Relaxed structures: Fm-3m Ca(110) on R-3m CaGa2As2(11-20)

5 cells of Ca(110) on 2 of CaGa2As2(11-20), with [1-1-2] along [1-100]; the film is strained by +3.5% and +1.2% in the plane and −0.6% along its normal. The learned potential PET-MAD placed the film on the substrate, for up to three pairs of terminations. DFT then relaxed up to 6 Å on each side of the interface, with the rest of the substrate held and the rest of the film rigid, and the same atoms of each slab alone.

The interface (As48Ca54Ga48), relaxed in r2SCAN+rVV10:
150
Lattice="6.8868 0 0 -2.2956 16.5934 0 0 0 48" pbc="T T F"
As 3.53 6.44 7.442
As -1.062 14.737 7.442
As 5.643 1.868 7.451
As 1.052 10.164 7.451
Ca 3.441 0.003 7.666
Ca 5.736 8.3 7.666
Ga 0.772 2.981 7.924
Ga 1.522 5.299 7.909
Ga 3.068 11.278 7.924
Ga 3.818 13.595 7.909
Ca 6.884 0 9.448
Ca 2.292 8.296 9.448
Ga 4.654 2.933 9.479
Ga 4.529 5.369 9.472
As -0.005 6.387 9.537
Ga 0.063 11.23 9.479
Ga -0.062 13.666 9.472
As 2.291 14.684 9.537
As 2.307 1.905 9.552
As 4.602 10.202 9.552
As 5.722 1.905 11.546
As 3.461 6.39 11.543
As 1.13 10.201 11.546
As -1.13 14.687 11.543
Ga 1.107 2.927 11.559
Ga 1.184 5.376 11.553
Ca 5.738 8.291 11.556
Ga 3.403 11.223 11.559
Ga 3.479 13.672 11.553
Ca 1.147 16.588 11.556
Ca 0 0 13.522
As 2.296 1.917 13.522
Ga 4.591 2.937 13.522
Ga 4.591 5.36 13.522
As 0 6.379 13.522
Ca 2.296 8.297 13.522
As 4.591 10.214 13.522
Ga 0 11.233 13.522
Ga 0 13.657 13.522
As 2.296 14.676 13.522
Ca 3.443 0 15.51
As 5.739 1.917 15.51
Ga 1.148 2.937 15.51
Ga 1.148 5.36 15.51
As 3.443 6.379 15.51
Ca -1.148 8.297 15.51
As 1.148 10.214 15.51
Ga 3.443 11.233 15.51
Ga 3.443 13.657 15.51
As -1.148 14.676 15.51
Ca 0 0 17.498
As 2.296 1.917 17.498
Ga 4.591 2.937 17.498
Ga 4.591 5.36 17.498
As 0 6.379 17.498
Ca 2.296 8.297 17.498
As 4.591 10.214 17.498
Ga 0 11.233 17.498
Ga 0 13.657 17.498
As 2.296 14.676 17.498
Ca 3.443 0 19.486
As 5.739 1.917 19.486
Ga 1.148 2.937 19.486
Ga 1.148 5.36 19.486
As 3.443 6.379 19.486
Ca -1.148 8.297 19.486
As 1.148 10.214 19.486
Ga 3.443 11.233 19.486
Ga 3.443 13.657 19.486
As -1.148 14.676 19.486
Ca 0 0 21.474
As 2.296 1.917 21.474
Ga 4.591 2.937 21.474
Ga 4.591 5.36 21.474
As 0 6.379 21.474
Ca 2.296 8.297 21.474
As 4.591 10.214 21.474
Ga 0 11.233 21.474
Ga 0 13.657 21.474
As 2.296 14.676 21.474
Ca 3.443 0 23.462
As 5.739 1.917 23.462
Ga 1.148 2.937 23.462
Ga 1.148 5.36 23.462
As 3.443 6.379 23.462
Ca -1.148 8.297 23.462
As 1.148 10.214 23.462
Ga 3.443 11.233 23.462
Ga 3.443 13.657 23.462
As -1.148 14.676 23.462
As 2.288 1.921 25.438
Ga 4.58 2.925 25.437
Ga 4.616 5.325 25.366
As -0.01 6.393 25.445
Ca 2.299 8.335 25.422
As 4.635 10.229 25.433
Ca 6.868 0.004 25.474
Ga 0.063 11.206 25.521
Ga -0.019 13.64 25.493
As 2.284 14.667 25.462
As 3.454 6.359 27.289
As 5.694 2.004 27.45
Ga 1.152 2.906 27.43
Ga 1.105 5.379 27.41
Ga 3.471 11.181 27.37
Ca -1.131 8.353 27.471
As 1.187 10.123 27.482
Ga 3.388 13.689 27.509
As -1.194 14.646 27.508
Ca 1.131 16.557 27.452
Ca 6.833 0.151 29.287
Ca 2.446 8.13 29.321
As 2.313 1.846 29.385
Ga 4.458 5.534 29.37
As 0.015 6.417 29.519
As 4.386 10.242 29.553
As 2.216 14.758 29.587
Ga 4.814 2.827 29.779
Ca 1.777 11.862 29.751
Ga -0.401 14.261 29.935
Ca 1.955 4.374 30.428
Ga -1.184 11.873 30.956
Ca -0.61 8.76 31.213
Ca 3.236 0.249 31.516
Ca 5.465 5.132 31.929
Ca 4.013 14.413 31.863
Ca 6.549 1.927 32.627
Ca 3.681 10.499 32.696
Ca 0.271 13.278 32.922
Ca 2.206 6.872 33.07
Ca 3.055 3.3 34.584
Ca 0.629 10.029 34.735
Ca 5.505 6.795 35.023
Ca -1.24 16.299 34.999
Ca 3.26 13.213 35.161
Ca -0.271 3.274 36.811
Ca 2.025 6.592 36.811
Ca 4.32 9.911 36.811
Ca -0.271 13.23 36.811
Ca 2.025 16.548 36.811
Ca 3.172 3.267 38.74
Ca 5.468 6.586 38.74
Ca 0.876 9.905 38.74
Ca 3.172 13.223 38.74
Ca -1.419 16.542 38.74
Ca -0.271 3.267 40.589
Ca 2.025 6.585 40.589
Ca 4.321 9.904 40.589
Ca -0.271 13.223 40.589
Ca 2.025 16.541 40.589

The strained slab of Fm-3m Ca(110) alone (Ca30), relaxed in r2SCAN+rVV10:
30
Lattice="6.8868 0 0 -2.2956 16.5934 0 0 0 23.04" pbc="T T F"
Ca 3.176 3.257 6.775
Ca 5.475 6.571 6.78
Ca 0.887 9.889 6.776
Ca 3.183 13.209 6.78
Ca -1.409 16.527 6.78
Ca -0.268 3.252 8.611
Ca 2.026 6.573 8.612
Ca 4.328 9.889 8.611
Ca -0.263 13.209 8.61
Ca 2.029 16.529 8.61
Ca 3.177 3.257 10.527
Ca 5.47 6.574 10.531
Ca 0.88 9.896 10.53
Ca 3.178 13.212 10.528
Ca -1.416 16.53 10.528
Ca -0.271 3.255 12.487
Ca 2.025 6.574 12.487
Ca 4.321 9.893 12.487
Ca -0.271 13.211 12.487
Ca 2.025 16.53 12.487
Ca 3.172 3.249 14.416
Ca 5.468 6.568 14.416
Ca 0.877 9.886 14.416
Ca 3.172 13.205 14.416
Ca -1.419 16.524 14.416
Ca -0.27 3.248 16.265
Ca 2.025 6.567 16.265
Ca 4.321 9.886 16.265
Ca -0.27 13.205 16.265
Ca 2.025 16.523 16.265
